Relaxed structures from a DFT study of an SnS-type monolayer of SnTe

They can include metastable forms, forms that only their symmetry keeps from distorting, and reference structures, such as a clean host or a free molecule. Many lattices were held, and may come from another functional.

A free-standing sheet (2 Sn and 2 Te atoms), relaxed in r2SCAN+rVV10 with the lattice free:
4
Lattice="4.524 0 0 0 4.524 0 0 0 18" pbc="T T F"
Te 0.192 0 7.457
Sn 2.454 2.262 7.652
Sn 0.192 0 10.348
Te 2.454 2.262 10.543

A free-standing sheet (2 Sn and 2 Te atoms), relaxed in r2SCAN+rVV10 with the lattice free:
4
Lattice="4.5395 0.0113 0 0.0113 4.5395 0 0 0 18" pbc="T T F"
Te 0.144 4.481 7.468
Sn 2.527 2.335 7.643
Sn 0.252 0.06 10.357
Te 2.409 2.217 10.532

A free-standing sheet (2 Sn and 2 Te atoms), relaxed in r2SCAN with the lattice free:
4
Lattice="4.6895 0 0 0 4.505 0 0 0 18" pbc="T T F"
Te 0.054 0 7.501
Sn 2.688 2.253 7.61
Sn 0.344 0 10.39
Te 2.399 2.253 10.499

A free-standing sheet (2 Sn and 2 Te atoms), relaxed in r2SCAN:
4
Lattice="4.6895 0 0 0 4.505 0 0 0 18" pbc="T T F"
Te 0.054 0.001 7.518
Sn 2.687 2.251 7.636
Sn 0.344 0 10.406
Te 2.4 2.253 10.523

A free-standing sheet (2 Sn and 2 Te atoms), relaxed in r2SCAN:
4
Lattice="4.6895 0 0 0 4.505 0 0 0 18" pbc="T T F"
Te 0.2 0 7.474
Sn 2.522 2.253 7.643
Sn 0.221 0 10.357
Te 2.542 2.253 10.526

A free-standing sheet (2 Sn and 2 Te atoms), relaxed in r2SCAN with the lattice free:
4
Lattice="4.5458 0 0 0 4.5458 0 0 0 18" pbc="T T F"
Te 0.193 0 7.461
Sn 2.466 2.273 7.648
Sn 0.193 0 10.352
Te 2.466 2.273 10.539

A free-standing sheet (2 Sn and 2 Te atoms), relaxed in r2SCAN with the lattice free:
4
Lattice="4.5715 0.0192 0 0.0192 4.5715 0 0 0 18" pbc="T T F"
Te 0.139 4.498 7.481
Sn 2.564 2.371 7.628
Sn 0.268 0.075 10.372
Te 2.415 2.222 10.519

A free-standing sheet (2 Sn and 2 Te atoms), relaxed in r2SCAN:
4
Lattice="4.6895 0 0 0 4.505 0 0 0 18" pbc="T T F"
Te 0.199 4.403 7.486
Sn 2.544 2.354 7.63
Sn 0.199 0.102 10.37
Te 2.544 2.151 10.514

A free-standing sheet (2 Sn and 2 Te atoms), relaxed in r2SCAN while held at one point of the path of reversal:
4
Lattice="4.6895 0 0 0 4.505 0 0 0 18" pbc="T T F"
Te 0.199 4.402 7.509
Sn 2.546 2.353 7.649
Sn 0.197 0.104 10.393
Te 2.544 2.151 10.532

A free-standing sheet (8 Sn and 8 Te atoms), loosely relaxed in r2SCAN+rVV10:
16
Lattice="9.2102 0 0 0 9.001 0 0 0 18" pbc="T T F"
Te 0.209 4.463 7.474
Te 4.814 4.463 7.476
Te 0.209 8.963 7.476
Te 4.814 8.964 7.474
Sn 2.733 2.213 7.631
Sn 7.343 2.209 7.628
Sn 2.738 6.709 7.628
Sn 7.338 6.714 7.631
Sn 0.426 4.462 10.364
Sn 5.038 4.458 10.367
Sn 0.433 8.958 10.367
Sn 5.032 8.963 10.364
Te 2.512 2.213 10.521
Te 7.116 2.213 10.519
Te 2.511 6.713 10.519
Te 7.117 6.714 10.521

A free-standing sheet (8 Sn and 8 Te atoms), loosely relaxed in r2SCAN+rVV10:
16
Lattice="9.2102 0 0 0 9.001 0 0 0 18" pbc="T T F"
Te 0.204 0.035 7.466
Te 4.781 0.035 7.467
Te 0.175 4.535 7.467
Te 4.809 4.535 7.466
Sn 2.496 2.241 7.644
Sn 7.093 2.336 7.644
Sn 7.101 6.741 7.644
Sn 2.488 6.837 7.644
Sn 0.138 0.039 10.354
Sn 4.845 0.037 10.354
Sn 0.24 4.538 10.354
Sn 4.743 4.539 10.354
Te 2.493 2.292 10.532
Te 7.097 2.278 10.532
Te 2.492 6.778 10.532
Te 7.098 6.793 10.532
